Relaxed structures: Pmc21 ScAlN2(110) [wurtzite (10-10)] on P3221 SiO2(01-11)

2 cells of ScAlN2(110) on 2 of SiO2(01-11), with [001] along [2-1-10]; the film is strained by +0.8% and −1.2% in the plane and +0.2% along its normal. The learned potential PET-MAD placed the film on the substrate, for up to three pairs of terminations. DFT then relaxed up to 6 Å on each side of the interface, with the rest of the substrate held and the rest of the film rigid, and the same atoms of each slab alone.

The strained slab of Pmc21 ScAlN2(110) [wurtzite (10-10)] alone (28 Al, 56 N and 28 Sc atoms), relaxed in r2SCAN+rVV10:
112
Lattice="4.874 0 0 0 13.6808 0 0 0 32" pbc="T T F"
Sc 1.797 0.293 6.769
Sc 1.797 7.133 6.769
N 4.693 0.355 6.934
N 4.781 3.555 6.893
N 4.693 7.196 6.934
N 4.781 10.395 6.893
Al 1.649 3.655 7.237
Al 1.649 10.495 7.237
N 2.344 2.038 7.689
Al 4.238 1.991 7.729
Al 4.238 8.831 7.729
N 2.344 8.878 7.689
Sc 4.298 5.333 7.754
Sc 4.298 12.173 7.754
N 2.131 5.341 7.854
N 2.131 12.181 7.854
Sc 1.866 1.917 9.715
N 4.583 2.005 9.694
Sc 1.866 8.757 9.715
N 4.583 8.845 9.694
N 4.745 5.197 9.79
Al 1.743 5.312 9.777
N 4.745 12.038 9.79
Al 1.743 12.153 9.777
Al 4.198 3.636 10.647
N 2.305 3.721 10.579
Al 4.198 10.476 10.647
N 2.305 10.562 10.579
N 2.133 0.089 10.746
Sc 4.305 0.132 10.695
N 2.133 6.929 10.746
Sc 4.305 6.973 10.695
Al 1.754 0.1 12.642
Sc 1.857 3.593 12.581
N 4.564 3.64 12.558
Al 1.754 6.941 12.642
Sc 1.857 10.434 12.581
N 4.564 10.48 12.558
N 4.744 0.015 12.703
N 4.744 6.856 12.703
N 2.308 5.366 13.49
N 2.308 12.207 13.49
N 2.126 1.742 13.635
Sc 4.292 1.788 13.611
Al 4.19 5.281 13.551
N 2.126 8.582 13.635
Sc 4.292 8.628 13.611
Al 4.19 12.121 13.551
Al 1.754 1.74 15.545
Sc 1.857 5.233 15.484
N 4.564 5.28 15.46
Al 1.754 8.581 15.545
Sc 1.857 12.073 15.484
N 4.564 12.12 15.46
N 4.744 1.655 15.606
N 4.744 8.495 15.606
N 2.308 0.166 16.393
N 2.308 7.006 16.393
Al 4.19 0.08 16.453
N 2.126 3.382 16.538
Sc 4.292 3.428 16.514
Al 4.19 6.92 16.453
N 2.126 10.222 16.538
Sc 4.292 10.268 16.514
Sc 1.857 0.032 18.387
N 4.564 0.079 18.363
Al 1.754 3.38 18.448
Sc 1.857 6.873 18.387
N 4.564 6.919 18.363
Al 1.754 10.22 18.448
N 4.744 3.295 18.509
N 4.744 10.135 18.509
N 2.308 1.806 19.296
N 2.308 8.646 19.296
Al 4.19 1.72 19.356
N 2.126 5.021 19.441
Sc 4.292 5.067 19.417
Al 4.19 8.56 19.356
N 2.126 11.862 19.441
Sc 4.292 11.908 19.417
Sc 1.866 1.688 21.297
N 4.564 1.732 21.252
Sc 1.866 8.528 21.297
N 4.564 8.573 21.252
N 4.746 4.938 21.422
Al 1.767 5.025 21.351
N 4.746 11.778 21.422
Al 1.767 11.865 21.351
Al 4.182 3.347 22.222
N 2.308 3.463 22.215
Al 4.182 10.188 22.222
N 2.308 10.304 22.215
N 2.144 6.658 22.306
Sc 4.304 6.74 22.272
N 2.144 13.499 22.306
Sc 4.304 13.581 22.272
N 4.56 3.319 24.145
N 4.56 10.16 24.145
Sc 1.864 3.332 24.252
N 4.78 6.62 24.304
Al 1.806 6.674 24.276
Sc 1.864 10.172 24.252
Al 1.806 13.514 24.276
N 4.78 13.461 24.304
Al 4.082 5.007 24.756
Al 4.082 11.847 24.756
N 2.248 1.468 25.091
N 2.342 5.108 25.115
N 2.248 8.309 25.091
N 2.342 11.948 25.115
Sc 4.243 1.523 25.236
Sc 4.243 8.364 25.236
